Relaxed point defects in AlAgO2 (P63/mmc)

Each is one defect in a periodic cell, named by the atoms that it adds and removes. Nearby atoms may have rearranged, and its site needn't be the most stable one. Unless it was free, the lattice is the bulk crystal's, which may come from another functional.

One O vacancy (Ag24Al24O47, charge +2), loosely relaxed in r2SCAN:
95
Lattice="8.6396 4.9881 0 0 9.9761 0 0 0 12.2603" pbc="T T T"
Al 4.357 2.519 0.003
Al 2.915 5.018 0.002
Al 5.772 5.003 0.036
Al 1.438 7.44 0.003
Al 4.274 7.508 0.002
Al 2.859 9.989 0.035
Al 5.716 10.005 0.002
Al 8.634 9.961 0.035
Al 7.193 12.427 0.002
O 2.848 1.702 0.953
O 1.451 4.117 0.955
O 4.335 4.172 0.965
O 2.875 6.654 0.961
O 5.783 6.69 0.953
O 7.179 9.107 0.952
O 1.391 9.155 0.953
O 4.296 9.16 0.961
O 5.755 11.644 0.961
O 8.635 11.62 0.964
O 7.241 14.145 0.956
Ag 8.637 6.654 3.034
Ag 2.859 1.671 3.072
Ag 1.435 4.135 3.07
Ag 4.326 4.165 3.079
Ag 7.217 4.173 3.07
Ag 2.875 6.646 3.078
Ag 5.777 6.661 3.072
Ag 7.197 9.127 3.072
Ag 1.425 9.157 3.073
Ag 4.311 9.152 3.079
Ag 5.76 11.646 3.078
Ag 8.638 11.632 3.079
O 0 1.663 5.218
O 2.873 1.659 5.17
O 1.432 4.154 5.165
O 4.32 4.158 5.169
O 7.199 4.166 5.166
O 5.766 6.648 5.169
O 2.879 6.651 5.17
O 4.318 9.146 5.173
O 7.205 9.142 5.17
O 1.44 9.153 5.171
O 5.759 11.64 5.171
O 8.638 11.639 5.169
Al 0 0.011 6.138
Al 1.431 2.489 6.138
Al 4.318 2.493 6.123
Al 2.878 4.99 6.122
Al 5.758 4.989 6.135
Al 1.44 7.484 6.123
Al 4.32 7.482 6.124
Al 7.208 7.478 6.138
Al 2.88 9.976 6.136
Al 5.76 9.977 6.123
Al 8.638 9.978 6.134
Al 7.198 12.472 6.122
O 0 3.339 7.104
O 2.876 3.326 7.066
O 5.76 3.325 7.081
O 1.44 5.82 7.081
O 4.317 5.821 7.082
O 7.189 5.813 7.105
O 2.879 8.311 7.082
O 5.762 8.312 7.068
O 1.45 10.802 7.106
O 4.321 10.81 7.083
O 7.197 10.81 7.082
O 8.638 13.306 7.066
Ag 2.901 3.343 9.143
Ag 5.731 8.33 9.143
Ag 8.636 13.277 9.143
Ag 1.431 0.84 9.223
Ag 5.771 3.332 9.19
Ag 1.44 5.809 9.189
Ag 4.325 5.83 9.19
Ag 7.203 5.828 9.222
Ag 2.862 8.319 9.19
Ag 8.636 8.307 9.222
Ag 4.307 10.819 9.19
Ag 7.191 10.799 9.189
O 2.961 3.38 11.257
O 5.799 3.351 11.32
O 1.439 5.776 11.32
O 4.354 5.851 11.319
O 2.833 8.335 11.318
O 5.67 8.367 11.255
O 4.278 10.839 11.319
O 7.191 10.765 11.319
O 8.634 13.207 11.257
O 1.344 0.888 11.425
O 7.287 5.876 11.426
O 8.636 8.212 11.426
Al 1.599 2.592 12.121
Al 7.032 7.581 12.122
Al 8.636 14.78 12.122

One O vacancy (Ag24Al24O47, charge +1, atomic moments summing to 0.6 μB), loosely relaxed in r2SCAN:
95
Lattice="8.6396 4.9881 0 0 9.9761 0 0 0 12.2603" pbc="T T T"
Al 5.767 4.998 0.032
Al 2.865 9.985 0.032
Al 8.636 9.966 0.032
O 5.754 6.681 0.95
O 2.878 1.693 0.95
O 1.46 4.147 0.952
O 4.331 4.168 0.956
O 2.876 6.654 0.952
O 1.414 9.132 0.95
O 7.172 9.137 0.95
O 4.302 9.156 0.955
O 5.756 11.643 0.952
O 8.636 11.625 0.955
O 7.219 14.122 0.952
Ag 8.636 6.653 2.873
Ag 2.858 1.668 3.074
Ag 1.432 4.137 3.075
Ag 4.322 4.162 3.074
Ag 7.212 4.174 3.075
Ag 2.876 6.649 3.073
Ag 5.777 6.657 3.075
Ag 7.201 9.128 3.075
Ag 1.426 9.159 3.074
Ag 4.314 9.15 3.075
Ag 5.76 11.643 3.073
Ag 8.638 11.636 3.074
O 1.434 4.16 5.177
O 4.318 4.158 5.175
O 7.194 4.161 5.178
O 5.758 6.648 5.179
O 2.878 6.652 5.176
O 8.638 6.652 5.176
O 1.442 9.149 5.178
O 4.318 9.146 5.178
O 7.202 9.149 5.178
O 2.878 11.636 5.178
O 5.758 11.641 5.176
O 8.638 11.64 5.176
Al 1.424 2.487 6.122
Al 4.316 2.494 6.127
Al 2.875 4.989 6.127
Al 5.759 4.99 6.137
Al 8.638 5.006 6.122
Al 1.439 7.487 6.127
Al 4.32 7.482 6.128
Al 7.213 7.475 6.122
Al 2.878 9.978 6.137
Al 5.761 9.977 6.127
Al 8.638 9.977 6.136
Al 7.198 12.475 6.127
O 2.874 3.325 7.074
O 5.756 3.325 7.087
O 1.439 5.824 7.086
O 4.315 5.819 7.087
O 7.193 5.818 7.101
O 2.881 8.312 7.087
O 5.763 8.312 7.075
O 8.638 8.322 7.1
O 1.444 10.806 7.1
O 4.322 10.808 7.087
O 7.198 10.813 7.087
O 8.638 13.308 7.074
Ag 1.43 0.841 9.227
Ag 2.889 3.337 9.157
Ag 5.766 3.333 9.19
Ag 1.438 5.814 9.189
Ag 4.323 5.827 9.19
Ag 7.205 5.83 9.227
Ag 2.868 8.319 9.19
Ag 5.744 8.326 9.158
Ag 8.636 8.305 9.226
Ag 4.31 10.816 9.19
Ag 7.194 10.804 9.19
Ag 8.637 13.29 9.157
O 5.785 3.345 11.308
O 2.933 3.362 11.269
O 1.437 5.789 11.308
O 4.344 5.84 11.308
O 2.848 8.331 11.307
O 5.7 8.349 11.269
O 4.289 10.828 11.307
O 7.195 10.778 11.308
O 8.636 13.239 11.269
O 1.356 0.881 11.423
O 7.277 5.869 11.422
O 8.636 8.224 11.422
Al 1.567 2.572 12.184
Al 7.066 7.561 12.185
Al 8.636 14.817 12.185
Al 4.349 2.512 12.257
Al 2.906 5.012 12.257
Al 1.439 7.449 12.257
Al 4.284 7.501 12.257
Al 5.727 10 12.258
Al 7.193 12.437 12.257

One Ag vacancy (Ag23Al24O48, charge -1), relaxed in r2SCAN:
95
Lattice="8.6396 4.9881 0 0 9.9761 0 0 0 12.2603" pbc="T T T"
Al -0.001 0.038 0.029
Al 1.408 2.478 0.029
Al 4.313 2.494 0
Al 2.873 4.986 0
Al 1.438 7.493 0
Al 4.325 7.482 0
Al 7.23 7.466 0.029
Al 5.765 9.974 0
Al 7.2 12.481 0
O 0 1.665 0.928
O 4.316 4.158 0.949
O 2.879 6.654 0.95
O 4.322 9.146 0.948
O 5.759 11.642 0.95
O 8.638 11.645 0.948
O 1.436 4.163 0.955
O 7.193 4.161 0.956
O 5.756 6.648 0.954
O 1.444 9.148 0.954
O 7.202 9.151 0.954
O 2.882 11.637 0.953
Ag 2.817 1.664 3.061
Ag 1.404 4.101 3.062
Ag 4.318 4.158 3.062
Ag 7.23 4.218 3.063
Ag 2.878 6.648 3.063
Ag 0.001 6.656 3.062
Ag 5.823 6.652 3.063
Ag 4.322 9.146 3.062
Ag 7.234 9.094 3.062
Ag 1.413 9.202 3.061
Ag 5.763 11.643 3.063
O 0.001 1.662 5.198
O 1.436 4.161 5.168
O 4.318 4.155 5.175
O 7.194 4.158 5.169
O 5.758 6.646 5.17
O 0.001 6.654 5.175
O 2.881 6.65 5.176
O 1.447 9.145 5.169
O 4.323 9.143 5.176
O 7.204 9.15 5.17
O 2.883 11.634 5.169
O 5.76 11.639 5.176
Al 0.001 0.035 6.095
Al 1.411 2.476 6.095
Al 4.312 2.491 6.125
Al 0.001 4.988 6.128
Al 2.874 4.982 6.124
Al 5.759 4.988 6.127
Al 1.439 7.49 6.124
Al 4.328 7.48 6.125
Al 7.231 7.465 6.095
Al 2.882 9.976 6.127
Al 5.766 9.971 6.125
Al 7.202 12.478 6.124
O 0.002 3.346 7.094
O 2.871 3.32 7.076
O 5.755 3.322 7.079
O 1.441 5.826 7.08
O 4.314 5.816 7.08
O 7.182 5.808 7.093
O 0 8.326 7.075
O 2.886 8.31 7.08
O 5.771 8.307 7.076
O 1.46 10.797 7.094
O 4.326 10.804 7.081
O 7.201 10.814 7.08
Ag 0 3.331 9.193
Ag 2.871 3.324 9.193
Ag 5.757 3.326 9.192
Ag 1.439 5.824 9.193
Ag 4.317 5.817 9.193
Ag 7.194 5.819 9.192
Ag 2.881 8.315 9.193
Ag 5.767 8.312 9.193
Ag 1.445 10.807 9.192
Ag 4.321 10.805 9.193
Ag 7.199 10.812 9.193
Ag 8.639 13.31 9.192
O 0 3.349 11.291
O 2.87 3.323 11.311
O 5.754 3.325 11.304
O 1.439 5.828 11.305
O 4.314 5.819 11.305
O 7.181 5.811 11.29
O 2.884 8.313 11.304
O 5.769 8.31 11.31
O 1.458 10.799 11.29
O 4.325 10.807 11.304
O 7.2 10.816 11.305
O 8.639 13.315 11.309
Al -0.001 4.991 12.257
Al 5.759 4.99 12.257
Al 2.88 9.978 12.257

One interstitial O atom (Ag24Al24O49, charge -2), loosely relaxed in r2SCAN:
97
Lattice="8.6396 4.9881 0 0 9.9761 0 0 0 12.2603" pbc="T T T"
Al 8.632 4.995 0.838
O 2.879 1.667 0.936
O 7.07 4.084 0.867
O 1.438 4.175 0.918
O 4.298 4.154 0.918
O 2.885 6.642 0.917
O 5.75 6.654 0.94
O 8.635 6.801 0.868
O 1.557 9.075 0.871
O 4.329 9.142 0.917
O 7.19 9.162 0.918
O 5.742 11.629 0.918
O 8.634 11.635 0.936
O 8.627 5 2.62
Ag 2.807 1.623 3.048
Ag 4.217 4.108 3.033
Ag 1.448 4.272 3.033
Ag 2.976 6.597 3.033
Ag 5.839 6.605 3.049
Ag 4.416 9.091 3.033
Ag 7.193 9.256 3.033
Ag 5.661 11.57 3.033
Ag 8.638 11.721 3.048
Ag 0.009 2.055 3.136
Ag 1.759 8.96 3.129
Ag 6.873 13.934 3.135
O 4.313 4.148 5.166
O 1.442 4.167 5.165
O 2.894 6.644 5.168
O 5.778 6.64 5.178
O 0.003 6.665 5.179
O 4.332 9.136 5.167
O 7.204 9.154 5.166
O 2.869 11.629 5.18
O 5.751 11.632 5.165
O 0.003 1.679 5.271
O 1.46 9.133 5.266
O 7.187 14.122 5.271
Al 1.434 2.492 6.145
Al 0.003 5.002 6.113
Al 2.883 4.986 6.114
Al 5.767 4.977 6.145
Al 1.448 7.488 6.144
Al 4.336 7.472 6.112
Al 7.212 7.481 6.145
Al 0.003 9.975 6.142
Al 2.879 9.966 6.144
Al 5.763 9.974 6.114
Al 4.309 12.461 6.113
Al 7.198 12.476 6.144
O 2.874 3.327 7.068
O 0.004 3.37 7.089
O 1.45 5.823 7.068
O 4.325 5.809 7.069
O 7.19 5.824 7.123
O 0.004 8.298 7.121
O 2.922 8.289 7.089
O 5.771 8.314 7.069
O 1.456 10.811 7.122
O 4.322 10.797 7.068
O 7.195 10.811 7.068
O 5.723 13.276 7.089
Ag 1.434 0.829 9.216
Ag -0.001 3.342 9.17
Ag 2.872 3.324 9.18
Ag 5.744 3.316 9.17
Ag 1.44 5.827 9.18
Ag 4.324 5.814 9.181
Ag 7.205 5.815 9.218
Ag 2.892 8.306 9.17
Ag 5.765 8.311 9.181
Ag 4.313 10.802 9.18
Ag 7.195 10.813 9.18
Ag 8.638 13.306 9.214
O 5.707 3.299 11.241
O 2.921 8.289 11.242
O 8.635 8.371 11.241
O 1.547 0.899 11.255
O 2.88 3.345 11.279
O 1.447 5.807 11.28
O 4.298 5.817 11.281
O 7.082 5.886 11.257
O 5.749 8.331 11.281
O 4.332 10.805 11.28
O 7.181 10.795 11.279
O 8.634 13.168 11.251
Al 1.433 2.496 12.181
Al 4.304 2.49 12.24
Al 2.874 4.99 12.237
Al 5.757 4.987 12.182
Al 1.434 7.486 12.181
Al 4.324 7.478 12.242
Al 7.196 7.483 12.183
Al 2.872 9.977 12.182
Al 5.754 9.977 12.236
Al 8.633 9.989 12.239
Al 7.195 12.473 12.181

One interstitial O atom (Ag24Al24O49, charge -1, atomic moments summing to 0.9 μB), loosely relaxed in r2SCAN:
97
Lattice="8.6396 4.9881 0 0 9.9761 0 0 0 12.2603" pbc="T T T"
Al 8.6 5.012 0.4
O 2.883 1.674 0.94
O 0.026 1.863 0.915
O 1.447 4.197 0.921
O 4.288 4.154 0.925
O 2.888 6.646 0.921
O 1.535 9.09 0.918
O 4.328 9.141 0.921
O 7.186 9.175 0.924
O 5.729 11.613 0.92
O 8.631 11.63 0.94
O 7.041 14.011 0.914
O 5.75 6.656 0.951
O 8.445 5.099 2.444
Ag 4.241 4.143 3.042
Ag 1.471 4.28 3.037
Ag 2.938 6.649 3.042
Ag 4.35 9.093 3.042
Ag 7.172 9.221 3.042
Ag 5.67 11.552 3.037
Ag 0.068 2.027 3.096
Ag 5.827 6.61 3.059
Ag 0.002 6.683 3.052
Ag 1.607 9.047 3.109
Ag 2.852 11.62 3.052
Ag 6.917 13.891 3.096
O 0.016 1.668 5.224
O 4.326 4.146 5.163
O 1.45 4.16 5.16
O 2.898 6.642 5.173
O 5.784 6.635 5.179
O 0.01 6.656 5.174
O 1.462 9.13 5.24
O 4.335 9.131 5.173
O 7.211 9.142 5.163
O 2.879 11.625 5.174
O 5.76 11.627 5.16
O 7.201 14.114 5.224
Al 1.445 2.485 6.139
Al 0.01 4.991 6.113
Al 2.891 4.983 6.114
Al 5.778 4.976 6.139
Al 1.454 7.479 6.142
Al 4.339 7.469 6.118
Al 7.218 7.47 6.139
Al 0.011 9.968 6.147
Al 2.888 9.963 6.142
Al 5.768 9.967 6.114
Al 4.321 12.458 6.113
Al 7.209 12.468 6.138
O 0.011 3.346 7.08
O 2.884 3.322 7.065
O 1.453 5.812 7.071
O 4.334 5.804 7.073
O 7.207 5.813 7.122
O 0.009 8.295 7.119
O 2.915 8.291 7.091
O 5.779 8.307 7.073
O 1.459 10.806 7.12
O 4.331 10.797 7.071
O 7.203 10.803 7.065
O 5.746 13.279 7.08
Ag 0.002 3.338 9.169
Ag 2.874 3.322 9.173
Ag 1.444 5.826 9.177
Ag 4.333 5.812 9.181
Ag 0.003 8.321 9.241
Ag 2.892 8.306 9.179
Ag 5.772 8.304 9.181
Ag 1.433 10.8 9.242
Ag 4.314 10.799 9.177
Ag 7.199 10.812 9.173
Ag 5.749 13.292 9.169
Ag 7.223 5.806 9.264
O 5.711 3.304 11.247
O 8.634 8.367 11.247
O 1.445 0.85 11.335
O 2.872 3.338 11.276
O 1.439 5.833 11.276
O 4.325 5.818 11.283
O 2.905 8.299 11.258
O 5.763 8.31 11.283
O 4.307 10.801 11.276
O 7.185 10.808 11.276
O 8.626 13.287 11.333
O 7.208 5.815 11.383
Al 1.443 2.52 12.208
Al 4.304 2.489 12.237
Al 2.875 5.001 12.233
Al 5.743 4.976 12.234
Al 1.438 7.494 12.224
Al 4.322 7.481 12.246
Al 7.201 7.504 12.234
Al 2.868 9.972 12.224
Al 5.746 9.974 12.233
Al 8.636 9.993 12.237
Al 7.179 12.455 12.208

One interstitial Al atom (Ag24Al25O48, charge +3), loosely relaxed in r2SCAN:
97
Lattice="8.6396 4.9881 0 0 9.9761 0 0 0 12.2603" pbc="T T T"
Al 1.468 2.533 0.023
Al 0.003 4.988 0.021
Al 2.883 4.987 0.022
Al 5.716 4.988 0.026
Al 1.465 7.439 0.021
Al 4.323 7.48 0.021
Al 7.178 7.521 0.025
Al 2.929 9.976 0.021
Al 5.762 9.974 0.022
Al 7.18 12.427 0.023
Al 4.321 12.468 0.022
O 0.003 1.704 1.041
O 4.316 4.147 0.982
O 1.439 4.165 0.979
O 2.892 6.649 0.979
O 5.797 6.629 0.965
O 0.003 6.69 0.962
O 1.479 9.123 1.036
O 4.326 9.136 0.978
O 7.206 9.153 0.981
O 2.848 11.617 0.963
O 5.752 11.636 0.98
O 7.167 14.111 1.041
Al 0.004 9.975 1.411
Ag 2.871 1.658 3.086
Ag 4.279 4.142 3.095
Ag 1.447 4.201 3.092
Ag 2.913 6.622 3.093
Ag 5.767 6.646 3.087
Ag -0.001 6.66 3.086
Ag 4.363 9.13 3.093
Ag 7.191 9.188 3.095
Ag 5.725 11.609 3.093
Ag 7.071 4.083 3.2
Ag 8.638 6.8 3.201
Ag 1.572 9.068 3.2
O 2.874 1.664 5.188
O 1.433 4.158 5.194
O 4.314 4.157 5.194
O 7.192 4.158 5.229
O 2.875 6.653 5.194
O 5.754 6.652 5.189
O 8.633 6.654 5.231
O 1.435 9.146 5.23
O 4.313 9.145 5.194
O 7.195 9.147 5.194
O 5.753 11.642 5.193
O 8.633 11.641 5.188
Al 1.442 2.509 6.153
Al 4.314 2.496 6.151
Al 2.874 4.99 6.152
Al 5.739 4.99 6.153
Al 8.633 4.989 6.152
Al 1.442 7.47 6.151
Al 4.314 7.484 6.15
Al 7.186 7.497 6.153
Al 2.89 9.978 6.151
Al 5.754 9.977 6.151
Al 8.634 9.978 6.151
Al 7.186 12.458 6.152
O 1.435 0.833 7.075
O 2.876 3.326 7.11
O 5.754 3.326 7.115
O 1.433 5.82 7.109
O 4.315 5.823 7.109
O 7.193 5.821 7.075
O 2.875 8.315 7.113
O 5.753 8.314 7.109
O 8.634 8.315 7.115
O 4.314 10.811 7.109
O 7.196 10.808 7.109
O 8.634 13.301 7.074
Ag 1.564 0.904 9.104
Ag 7.073 5.892 9.107
Ag 8.639 13.156 9.104
Ag 5.766 3.329 9.217
Ag 2.912 3.355 9.21
Ag 1.446 5.777 9.208
Ag 4.277 5.834 9.21
Ag 2.871 8.318 9.214
Ag 5.725 8.342 9.21
Ag 8.638 8.305 9.217
Ag 4.359 10.822 9.208
Ag 7.189 10.764 9.21
Al 0.003 9.974 10.912
O 0.002 3.282 11.346
O 2.892 3.326 11.324
O 1.44 5.81 11.322
O 4.319 5.824 11.326
O 7.165 5.84 11.268
O 0.003 8.267 11.263
O 2.846 8.333 11.343
O 5.755 8.313 11.325
O 1.481 10.829 11.262
O 4.329 10.813 11.322
O 7.205 10.798 11.325
O 5.799 13.322 11.346

One interstitial Al atom (Ag24Al25O48, charge +2, atomic moments summing to 0.7 μB), relaxed in r2SCAN:
97
Lattice="8.6396 4.9881 0 0 9.9761 0 0 0 12.2603" pbc="T T T"
Al 1.458 2.527 0.022
Al 0.001 4.986 0.021
Al 2.881 4.988 0.022
Al 5.723 4.986 0.024
Al 1.461 7.45 0.021
Al 4.32 7.482 0.021
Al 7.183 7.514 0.024
Al 2.918 9.973 0.021
Al 5.761 9.975 0.022
Al 7.181 12.438 0.022
Al 4.321 12.47 0.021
O 0.001 1.709 1.016
O 1.439 4.165 0.979
O 4.314 4.15 0.98
O 2.888 6.648 0.978
O 5.785 6.636 0.964
O 0.001 6.679 0.962
O 1.481 9.121 1.013
O 4.326 9.139 0.978
O 7.202 9.153 0.98
O 2.856 11.624 0.961
O 5.752 11.635 0.979
O 7.16 14.109 1.016
Al 0.002 9.975 1.413
Ag 2.871 1.659 3.084
Ag 4.286 4.145 3.092
Ag 1.446 4.192 3.091
Ag 2.906 6.626 3.091
Ag 5.766 6.646 3.086
Ag 4.354 9.134 3.091
Ag 7.193 9.179 3.092
Ag 5.732 11.615 3.091
Ag 8.639 11.648 3.084
Ag 7.087 4.093 3.207
Ag 8.638 6.779 3.207
Ag 1.553 9.079 3.206
O 2.883 1.668 5.187
O 1.436 4.158 5.195
O 4.315 4.157 5.195
O 7.187 4.152 5.248
O 2.877 6.651 5.195
O 5.749 6.655 5.188
O 8.635 6.662 5.248
O 1.445 9.14 5.247
O 4.317 9.145 5.195
O 7.196 9.146 5.195
O 5.755 11.639 5.195
O 8.636 11.631 5.187
Al 1.443 2.506 6.152
Al 4.316 2.495 6.151
Al 2.876 4.989 6.152
Al 5.743 4.989 6.153
Al 8.636 4.989 6.153
Al 1.443 7.471 6.152
Al 4.317 7.483 6.151
Al 7.189 7.494 6.153
Al 2.889 9.977 6.152
Al 5.756 9.977 6.152
Al 8.636 9.977 6.151
Al 7.189 12.459 6.153
O 1.446 0.837 7.062
O 2.877 3.326 7.109
O 5.748 3.321 7.117
O 1.436 5.819 7.109
O 4.315 5.821 7.109
O 7.187 5.825 7.062
O 2.885 8.31 7.115
O 5.755 8.315 7.108
O 8.636 8.324 7.117
O 4.317 10.809 7.109
O 7.196 10.807 7.109
O 8.636 13.292 7.061
Ag 1.55 0.895 9.101
Ag 7.086 5.884 9.103
Ag 8.638 13.173 9.101
Ag 2.905 3.348 9.212
Ag 5.765 3.329 9.217
Ag 1.445 5.785 9.211
Ag 4.285 5.831 9.212
Ag 2.873 8.317 9.215
Ag 5.733 8.337 9.212
Ag 8.638 8.306 9.217
Ag 4.352 10.819 9.211
Ag 7.192 10.773 9.213
Al 0 0 10.907
O 1.484 0.856 11.284
O 0.001 3.296 11.337
O 2.888 3.327 11.325
O 1.439 5.812 11.325
O 4.317 5.823 11.327
O 7.158 5.844 11.288
O 0.001 8.263 11.285
O 2.857 8.326 11.335
O 5.755 8.314 11.326
O 4.326 10.812 11.325
O 7.202 10.8 11.326
O 5.786 13.315 11.338

O in place of one Al atom (Ag24Al23O49, charge +1), loosely relaxed in r2SCAN:
96
Lattice="8.6396 4.9881 0 0 9.9761 0 0 0 12.2603" pbc="T T T"
Al 1.38 2.435 0.032
Al 4.332 7.465 0
Al 7.131 12.414 0.042
Al 1.523 7.437 0.138
Al 2.858 9.936 0.058
O 4.338 4.123 0.931
O 5.758 6.629 0.945
O 7.188 9.179 0.938
O 7.127 14.075 0.929
O 1.444 4.168 0.956
O 2.934 6.573 0.994
O 8.601 6.813 1.018
O 4.355 9.125 0.971
O 2.862 11.619 0.972
O 5.728 11.622 0.967
O 8.625 11.666 0.955
O 1.685 8.977 1.147
Ag 0.001 1.677 3.044
Ag 4.334 4.142 3.042
Ag 5.77 6.641 3.044
Ag 7.204 9.142 3.046
Ag 7.238 14.139 3.021
Ag 2.862 1.654 3.071
Ag 1.44 4.153 3.059
Ag 2.903 6.619 3.09
Ag 1.517 9.099 3.139
Ag 4.341 9.133 3.069
Ag 5.754 11.633 3.071
Ag 8.638 11.636 3.069
O 7.206 14.135 5.144
O 0.008 1.662 5.152
O 2.879 1.664 5.178
O 1.444 4.163 5.17
O 4.318 4.158 5.158
O 0.004 6.653 5.175
O 2.878 6.66 5.188
O 5.76 6.657 5.154
O 4.315 9.149 5.181
O 1.444 9.152 5.2
O 7.201 9.153 5.164
O 5.758 11.638 5.17
Al 0 0.006 6.117
Al 1.44 2.498 6.127
Al 4.321 2.499 6.127
Al 0.001 4.99 6.127
Al 2.882 4.992 6.131
Al 5.76 4.99 6.102
Al 1.442 7.482 6.149
Al 4.322 7.486 6.135
Al 7.203 7.489 6.107
Al 5.762 9.976 6.13
Al 7.201 12.475 6.116
Al 2.884 9.982 6.153
O 1.436 0.84 7.096
O 0.001 3.325 7.076
O 2.883 3.33 7.085
O 5.766 3.334 7.067
O 1.438 5.819 7.093
O 4.329 5.819 7.075
O 7.205 5.821 7.054
O 2.881 8.318 7.107
O 5.765 8.313 7.079
O 4.326 10.815 7.093
O 7.201 10.812 7.083
O 8.632 13.307 7.07
Ag 7.159 5.869 9.135
Ag 1.453 0.848 9.207
Ag 0 3.337 9.187
Ag 2.872 3.331 9.199
Ag 5.757 3.334 9.174
Ag 1.429 5.844 9.212
Ag 4.303 5.823 9.184
Ag 2.876 8.313 9.226
Ag 5.756 8.331 9.196
Ag 4.316 10.808 9.208
Ag 7.203 10.829 9.187
Ag 8.624 13.37 9.178
O 6.946 5.965 11.146
O 2.852 3.292 11.308
O 1.42 5.843 11.328
O 4.259 5.802 11.286
O 0.035 8.333 11.339
O 2.861 8.285 11.338
O 5.735 8.338 11.299
O 8.637 8.315 11.282
O 1.499 10.772 11.277
O 4.304 10.792 11.318
O 7.204 10.83 11.294
O 5.766 13.275 11.278
O 8.572 14.568 12.036
Al 5.749 4.999 12.184
Al 2.873 4.954 12.257
Al 7.21 7.456 12.253
Al 5.747 9.956 12.257
Al 8.638 9.96 12.255
Al 4.289 12.448 12.251

O in place of one Al atom (Ag24Al23O49, charge -1), loosely relaxed in r2SCAN:
96
Lattice="8.6396 4.9881 0 0 9.9761 0 0 0 12.2603" pbc="T T T"
Al 4.282 2.477 0.012
Al 2.875 5.005 0.005
Al 5.764 9.974 0.006
Al 5.723 4.908 0.137
Al 1.493 7.528 0.098
Al 7.261 7.54 0.117
Al 7.109 12.477 0.141
O 1.435 4.222 0.933
O 5.819 6.632 0.933
O 0.005 6.707 0.945
O 4.369 9.112 0.932
O 2.885 1.672 0.97
O 0.021 1.877 1.003
O 4.238 4.149 0.996
O 2.933 6.632 0.958
O 1.633 9.066 1.004
O 7.205 9.213 0.966
O 5.705 11.578 1
O 6.93 4.003 1.132
Ag 0.012 1.661 3.037
Ag 1.436 4.164 3.047
Ag 4.321 9.139 3.046
Ag 1.441 9.155 3.037
Ag 2.876 1.661 3.067
Ag 4.307 4.152 3.093
Ag 7.189 4.15 3.122
Ag 5.78 6.644 3.059
Ag 0.003 6.67 3.065
Ag 2.89 6.652 3.066
Ag 7.205 9.156 3.075
Ag 5.747 11.63 3.097
O -0.001 1.663 5.157
O 2.885 1.665 5.186
O 1.441 4.155 5.18
O 4.322 4.153 5.206
O 2.881 6.644 5.184
O 5.75 6.652 5.179
O 1.438 9.143 5.158
O 4.32 9.146 5.18
O 7.195 9.149 5.189
O 5.759 11.641 5.209
O 8.635 11.629 5.183
O 7.195 14.129 5.2
Al 0.004 0.002 6.105
Al 1.438 2.491 6.123
Al 0.001 4.986 6.136
Al 2.878 4.984 6.142
Al 5.755 4.988 6.141
Al 1.441 7.478 6.115
Al 4.318 7.482 6.132
Al 7.198 7.484 6.116
Al 2.877 9.975 6.122
Al 5.756 9.976 6.145
Al 7.199 12.465 6.145
Al 4.318 12.468 6.156
O 2.872 3.322 7.097
O 5.764 3.328 7.114
O 1.44 5.818 7.089
O 4.319 5.823 7.098
O 7.203 5.828 7.056
O 0.01 8.314 7.06
O 2.874 8.314 7.076
O 5.758 8.311 7.089
O 8.638 8.306 7.079
O 1.426 10.798 7.069
O 4.313 10.801 7.098
O 7.203 10.803 7.104
Ag 7.193 5.807 9.134
Ag 8.632 13.288 9.144
Ag 1.468 0.847 9.169
Ag 0 3.321 9.193
Ag 2.872 3.33 9.215
Ag 1.444 5.828 9.202
Ag 4.324 5.814 9.217
Ag 2.878 8.316 9.189
Ag 5.772 8.308 9.204
Ag 4.32 10.8 9.216
Ag 7.194 10.81 9.223
Ag 5.742 13.29 9.246
O 1.763 1.026 11.166
O 7.167 5.567 11.238
O 2.894 3.398 11.311
O 4.366 5.81 11.325
O 1.429 5.903 11.304
O 2.891 8.298 11.28
O 5.825 8.271 11.309
O 8.625 8.341 11.285
O 4.382 10.791 11.311
O 7.208 10.849 11.33
O 8.447 13.351 11.26
O 5.707 13.268 11.354
O 8.445 4.875 11.548
Al 1.431 2.476 12.248
Al 4.351 7.476 12.249
Al 2.855 9.986 12.249
Al 0.012 5.03 12.254
